Relaxed crystal structures

Tl2HfSeS2 (P21/m), relaxed in r2SCAN+rVV10:
{"group": "P2_1/m", "cell": {"a": 7.954, "b": 3.758, "c": 10.511, "beta": 98.32}, "sites": [["Tl", "2e", 0.0652, 0.25, 0.1534], ["Tl", "2e", 0.7413, 0.25, 0.5027], ["Hf", "2e", 0.4197, 0.25, 0.8407], ["Se", "2e", 0.1284, 0.25, 0.6892], ["S", "2e", 0.4531, 0.25, 0.2761], ["S", "2e", 0.6848, 0.25, 0.0184]]}

TlSeS (C2), relaxed in r2SCAN+rVV10:
{"group": "C2", "cell": {"a": 9.474, "b": 7.716, "c": 5.224, "beta": 122.55}, "sites": [["Tl", "4c", 0.1347, 0, 0.3782], ["Se", "4c", 0.225, 0.2662, 0.9758], ["S", "4c", 0.0319, 0.4798, 0.8396]]}

Tl2Se2S (Cmc21), relaxed in r2SCAN+rVV10:
{"group": "Cmc2_1", "cell": {"a": 7.289, "b": 10.485, "c": 7.401}, "sites": [["Tl", "4a", 0, 0.0783, 0], ["Tl", "4a", 0, 0.4089, 0.202], ["Se", "8b", 0.2416, 0.3252, 0.8227], ["S", "4a", 0, 0.2849, 0.6418]]}

TlSe (I4/mcm), relaxed in r2SCAN+rVV10:
{"group": "I4/mcm", "cell": {"a": 8.022, "c": 7.028}, "sites": [["Tl", "4a", 0, 0, 0.25], ["Tl", "4b", 0, 0.5, 0.25], ["Se", "8h", 0.1802, 0.6802, 0]]}

HfSe2S (P21/m), relaxed in r2SCAN+rVV10:
{"group": "P2_1/m", "cell": {"a": 5.252, "b": 3.671, "c": 9.333, "beta": 97.67}, "sites": [["Hf", "2e", 0.2165, 0.25, 0.3534], ["Se", "2e", 0.0535, 0.25, 0.8219], ["Se", "2e", 0.6078, 0.25, 0.8287], ["S", "2e", 0.7377, 0.25, 0.4511]]}

TlSeS (C2), relaxed in r2SCAN+rVV10:
{"group": "C2", "cell": {"a": 9.923, "b": 7.415, "c": 5.233, "beta": 123.43}, "sites": [["Tl", "4c", 0.1355, 0, 0.3862], ["S", "4c", 0.2204, 0.2662, 0.9721], ["Se", "4c", 0.0328, 0.4822, 0.8123]]}
